Relaxed point defects in YRu2 (P63/mmc)

Each is one defect in a periodic cell, named by the atoms that it adds and removes. Nearby atoms may have rearranged, and its site needn't be the most stable one. Unless it was free, the lattice is the bulk crystal's, which may come from another functional.

One interstitial He atom (HeRu8Y4), relaxed in r2SCAN with the lattice free:
13
Lattice="2.5928 -4.5664 -0.0239 -7.8432 4.5283 0.0455 0.0349 -0.0267 -9.0466" pbc="T T T"
Y -5.45 2.992 -8.375
Ru -1.275 0.647 -6.873
Ru -0.077 -1.63 -6.816
Ru -3.882 0.778 -6.84
Y -5.277 3.017 -5.172
Ru 2.568 -4.516 -4.648
Y -2.622 1.479 -4.021
Ru -1.222 -0.829 -2.47
Ru -5.187 1.513 -2.367
Ru -6.478 3.662 -2.319
Y -2.492 1.295 -0.808
He -1.129 -1.865 -0.183
Ru -5.157 0.136 -0.072
